Relaxed structures: P41212 SiO2(001) on Fd-3m ZnAl2S4(100)

2 cells of SiO2(001) on 1 of ZnAl2S4(100), with [110] along [011]; the film is strained by +0.8% and +0.8% in the plane and −0.8% along its normal. The learned potential PET-MAD placed the film on the substrate, for up to three pairs of terminations. DFT then relaxed up to 6 Å on each side of the interface, with the rest of the substrate held and the rest of the film rigid, and the same atoms of each slab alone.

The interface (16 Al, 44 O, 32 S, 22 Si and 8 Zn atoms), relaxed in r2SCAN+rVV10:
122
Lattice="7.0583 0 0 0 7.0583 0 0 0 53.76" pbc="T T F"
S 6.508 1.681 7.273
S 4.134 5.443 7.713
Al 5.408 0.062 8.15
Zn 6.99 2.797 9.128
S 1.976 0.064 9.967
Al 3.59 5.366 9.972
S 1.865 3.522 10.216
S 5.212 0.098 10.401
S 5.11 3.474 10.361
Al 3.441 1.74 10.563
Zn 0.277 0.055 11.504
S 3.499 5.2 12.578
Al 1.733 3.616 12.736
Al 5.269 3.596 12.74
S 0.013 1.943 12.841
S 3.484 1.966 12.819
S 7.054 5.215 12.824
Zn 3.529 0 13.996
Al 0 1.765 15.244
S 1.635 3.529 15.152
S 5.423 3.529 15.152
Al 0 5.294 15.244
S 1.635 0 15.335
S 5.423 0 15.335
Zn 3.529 3.529 16.491
S 0 1.635 17.647
S 0 5.423 17.647
Al 1.765 0 17.739
Al 5.294 0 17.739
S 3.529 1.635 17.831
S 3.529 5.423 17.831
Zn 0 3.529 18.987
S 1.894 0 20.143
S 5.164 0 20.143
Al 3.529 1.765 20.234
Al 3.529 5.294 20.234
S 1.894 3.529 20.326
S 5.164 3.529 20.326
Zn 0 0 21.482
S 3.52 1.939 22.614
S 3.541 5.115 22.616
Al 5.352 3.493 22.732
Al 1.707 3.552 22.732
S 0.031 1.866 22.911
S 7.028 5.184 22.893
Zn 3.543 0.001 23.732
S 5.391 3.454 25.155
S 1.662 3.614 25.151
S 5.384 0.057 25.29
S 1.681 6.988 25.274
Al 0.117 1.857 25.53
Al 6.92 5.226 25.451
Zn 3.519 3.526 26.505
Al 3.51 6.933 26.607
O 0.338 1.935 27.271
O 3.821 5.427 27.438
S 6.888 4.981 27.765
S 3.392 1.635 27.943
Si 1.283 1.901 28.547
Si 5.002 5.298 28.616
O 1.706 3.195 29.441
O 5.245 6.629 29.51
O 0.643 0.822 29.559
O 4.239 4.233 29.582
Si 6.38 0.359 30.372
Si 2.857 3.883 30.37
O 5.576 1.633 30.953
O 2.093 5.175 30.967
O 3.351 2.958 31.596
O 6.942 6.522 31.59
Si 4.488 1.933 32.112
Si 0.984 5.464 32.115
O 0.135 4.16 32.55
O 3.66 0.621 32.552
O 5.321 2.494 33.381
O 1.797 6.009 33.4
Si 6.645 3.312 33.817
Si 3.116 6.841 33.817
O 0.821 2.374 34.263
O 4.351 5.903 34.263
O 2.679 0.701 35.071
O 6.208 4.231 35.071
Si 1.739 1.935 35.516
Si 5.268 5.465 35.516
O 2.673 3.174 35.96
O 6.202 6.703 35.96
O 0.821 1.496 36.77
O 4.35 5.025 36.77
Si 6.644 0.558 37.216
Si 3.115 4.087 37.216
O 5.408 1.494 37.663
O 1.879 5.024 37.663
O 3.552 3.168 38.47
O 0.023 6.697 38.47
Si 4.493 1.935 38.917
Si 0.963 5.464 38.917
O 3.557 0.698 39.363
O 0.028 4.227 39.363
O 5.41 2.374 40.171
O 1.881 5.903 40.171
Si 6.645 3.312 40.617
Si 3.116 6.841 40.617
O 0.821 2.374 41.063
O 4.351 5.903 41.063
O 2.66 0.684 41.879
O 6.189 4.214 41.879
Si 1.721 1.92 42.324
Si 5.25 5.449 42.324
O 2.656 3.137 42.809
O 6.186 6.666 42.809
O 0.78 1.485 43.558
O 4.309 5.014 43.558
Si 6.647 0.515 44.055
Si 3.118 4.044 44.055
O 5.378 1.381 44.557
O 1.849 4.91 44.557
O 3.693 3.16 45.283
O 0.164 6.69 45.283
Si 5.169 2.606 45.584
Si 1.64 6.136 45.584
O 6.227 3.185 46.492
O 2.698 6.714 46.492

The strained slab of P41212 SiO2(001) alone (44 O and 22 Si atoms), relaxed in r2SCAN+rVV10:
66
Lattice="7.0583 0 0 0 7.0583 0 0 0 33.6" pbc="T T F"
O 1.528 1.623 7.273
Si 2.166 1.828 8.627
O 2.972 3.235 9.033
O 6.112 6.939 8.963
O 3.336 0.676 9.109
Si 4.594 6.934 9.553
O 1.029 1.639 9.939
O 4.276 5.439 10.055
Si 6.939 0.59 10.183
Si 3.275 4.159 10.28
O 5.357 1.079 10.804
O 1.912 4.777 10.859
O 0.232 6.655 11.401
O 3.931 3.245 11.47
Si 4.548 1.891 12.027
Si 1.019 5.4 12.013
O 3.493 0.769 12.504
O 7.022 4.284 12.515
O 5.513 2.264 13.255
O 1.9 5.889 13.284
Si 6.643 3.316 13.74
Si 3.114 6.845 13.74
O 0.82 2.378 14.185
O 4.349 5.907 14.185
O 2.677 0.705 14.993
O 6.206 4.235 14.993
Si 1.737 1.94 15.439
Si 5.266 5.469 15.439
O 2.671 3.178 15.883
O 6.2 6.707 15.883
O 0.819 1.5 16.692
O 4.348 5.029 16.692
Si 6.642 0.562 17.139
Si 3.113 4.091 17.139
O 5.407 1.499 17.585
O 1.877 5.028 17.585
O 3.551 3.172 18.392
O 0.022 6.702 18.392
Si 4.491 1.939 18.839
Si 0.962 5.468 18.839
O 3.555 0.702 19.285
O 0.026 4.231 19.285
O 5.408 2.378 20.093
O 1.879 5.907 20.093
Si 6.643 3.316 20.54
Si 3.114 6.845 20.54
O 0.82 2.378 20.985
O 4.349 5.907 20.985
O 2.659 0.689 21.802
O 6.188 4.218 21.802
Si 1.719 1.924 22.246
Si 5.248 5.454 22.246
O 2.655 3.141 22.731
O 6.184 6.67 22.731
O 0.778 1.489 23.48
O 4.308 5.018 23.48
Si 6.645 0.519 23.977
Si 3.116 4.048 23.977
O 5.377 1.385 24.48
O 1.848 4.914 24.48
O 3.691 3.164 25.205
O 0.162 6.694 25.205
Si 5.167 2.611 25.506
Si 1.638 6.14 25.506
O 6.225 3.189 26.414
O 2.696 6.718 26.414

The interface (16 Al, 44 O, 32 S, 22 Si and 8 Zn atoms), relaxed in r2SCAN+rVV10:
122
Lattice="7.0583 0 0 0 7.0583 0 0 0 53.76" pbc="T T F"
S 6.508 1.681 7.355
S 4.134 5.443 7.795
Al 5.408 0.062 8.232
Zn 6.99 2.797 9.21
S 1.976 0.064 10.049
Al 3.59 5.366 10.054
S 1.865 3.522 10.298
S 5.11 3.474 10.444
S 5.212 0.098 10.483
Al 3.441 1.74 10.645
Zn 0.277 0.055 11.586
S 3.499 5.2 12.66
Al 1.733 3.616 12.818
Al 5.269 3.596 12.822
S 0.013 1.943 12.923
S 3.484 1.966 12.901
S 7.054 5.215 12.906
Zn 3.529 0 14.078
S 1.635 3.529 15.234
S 5.423 3.529 15.234
Al 0 1.765 15.326
Al 0 5.294 15.326
S 1.635 0 15.417
S 5.423 0 15.417
Zn 3.529 3.529 16.573
S 0 1.635 17.729
S 0 5.423 17.729
Al 1.765 0 17.821
Al 5.294 0 17.821
S 3.529 1.635 17.913
S 3.529 5.423 17.913
Zn 0 3.529 19.069
S 1.894 0 20.225
S 5.164 0 20.225
Al 3.529 1.765 20.317
Al 3.529 5.294 20.317
S 1.894 3.529 20.408
S 5.164 3.529 20.408
Zn 0 0 21.564
S 3.531 1.832 22.759
Al 1.722 3.411 22.828
Al 5.326 3.422 22.806
S 0.018 5.123 22.807
S 3.527 5.073 22.758
S 7.055 1.805 22.958
Zn 3.661 6.97 24.065
Al 7.029 5.347 25.08
S 5.485 3.508 25.217
S 1.469 3.483 25.286
S 1.707 7.016 25.515
S 5.418 6.92 25.581
Al 6.927 1.675 25.826
Zn 3.499 3.513 26.227
O 6.921 1.546 27.564
O 3.266 5.02 27.615
Al 2.682 6.741 27.578
S 3.837 2.093 27.997
Si 3.19 3.968 28.909
Si 6.818 0.774 28.963
S 1.298 6.434 29.205
O 5.465 6.926 29.288
O 1.766 3.562 29.537
O 4.036 4.758 30.034
O 7.016 1.805 30.215
Si 5 5.971 30.534
Si 1.291 2.567 30.729
O 2.542 1.635 31.146
O 6.248 5.171 31.144
O 4.321 6.885 31.682
O 0.903 3.38 32.053
Si 3.515 1.086 32.316
Si 0.006 4.656 32.42
O 4.519 2.26 32.829
O 0.986 5.852 32.833
O 2.659 0.607 33.605
O 6.115 4.234 33.65
Si 4.937 3.225 34.08
Si 1.408 6.754 34.08
O 0.173 0.634 34.525
O 3.703 4.164 34.525
O 5.375 2.307 35.334
O 1.845 5.836 35.334
Si 6.314 1.073 35.779
Si 2.785 4.602 35.779
O 1.851 3.363 36.223
O 5.38 6.893 36.223
O 0.174 1.512 37.032
O 3.703 5.041 37.032
Si 1.409 2.45 37.479
Si 4.938 5.979 37.479
O 2.645 1.514 37.925
O 6.174 5.043 37.925
O 0.972 3.369 38.732
O 4.501 6.898 38.732
Si 3.561 1.073 39.179
Si 0.031 4.602 39.179
O 4.496 2.311 39.625
O 0.967 5.84 39.625
O 2.643 0.634 40.434
O 6.172 4.163 40.434
Si 4.937 3.225 40.88
Si 1.408 6.754 40.88
O 0.173 0.634 41.325
O 3.703 4.164 41.325
O 5.37 2.308 42.139
O 1.841 5.837 42.139
Si 6.32 1.078 42.579
Si 2.791 4.607 42.579
O 1.859 3.367 43.026
O 5.388 6.896 43.026
O 0.164 1.532 43.838
O 3.693 5.061 43.838
Si 1.391 2.47 44.292
Si 4.92 5.999 44.292
O 2.6 1.505 44.759
O 6.129 5.034 44.759
O 0.967 3.457 45.502
O 4.497 6.986 45.502
Si 3.911 1.41 45.679
Si 0.382 4.939 45.679
O 4.552 2.55 46.438
O 1.023 6.079 46.438

The strained slab of P41212 SiO2(001) alone (44 O and 22 Si atoms), relaxed in r2SCAN+rVV10:
66
Lattice="7.0583 0 0 0 7.0583 0 0 0 32" pbc="T T F"
O 0.554 0.645 6.62
Si 0.199 0.151 8.007
O 5.808 6.503 8.379
O 1.823 3.316 8.574
O 1.32 5.985 8.561
Si 2.299 4.809 8.66
O 3.81 4.975 9.021
O 0.304 1.212 9.297
Si 5.128 5.776 9.606
Si 1.448 2.208 9.742
O 2.786 1.4 10.135
O 6.125 4.681 10.254
O 4.588 6.697 10.82
O 1.015 3.105 11.023
Si 3.664 0.842 11.361
Si 0.062 4.329 11.47
O 4.621 2.037 11.87
O 1.023 5.569 11.864
O 2.739 0.328 12.594
O 6.272 3.91 12.768
Si 5.031 2.951 13.123
Si 1.502 6.481 13.123
O 0.267 0.361 13.569
O 3.796 3.89 13.569
O 5.468 2.033 14.377
O 1.939 5.562 14.377
Si 6.408 0.799 14.822
Si 2.879 4.328 14.822
O 1.945 3.09 15.266
O 5.474 6.619 15.266
O 0.268 1.238 16.076
O 3.797 4.768 16.076
Si 1.503 2.177 16.522
Si 5.032 5.706 16.522
O 2.739 1.24 16.968
O 6.268 4.769 16.968
O 1.065 3.095 17.776
O 4.594 6.625 17.776
Si 3.654 0.8 18.223
Si 0.125 4.329 18.223
O 4.59 2.037 18.669
O 1.06 5.566 18.669
O 2.737 0.361 19.477
O 6.266 3.89 19.477
Si 5.031 2.951 19.923
Si 1.502 6.481 19.923
O 0.267 0.361 20.369
O 3.796 3.89 20.369
O 5.463 2.034 21.182
O 1.934 5.563 21.182
Si 6.414 0.804 21.622
Si 2.885 4.333 21.622
O 1.953 3.093 22.07
O 5.482 6.622 22.07
O 0.257 1.259 22.881
O 3.787 4.788 22.881
Si 1.484 2.197 23.335
Si 5.013 5.726 23.335
O 2.693 1.231 23.803
O 6.223 4.76 23.803
O 1.061 3.183 24.545
O 4.59 6.713 24.545
Si 4.005 1.136 24.723
Si 0.476 4.665 24.723
O 4.646 2.276 25.482
O 1.116 5.805 25.482
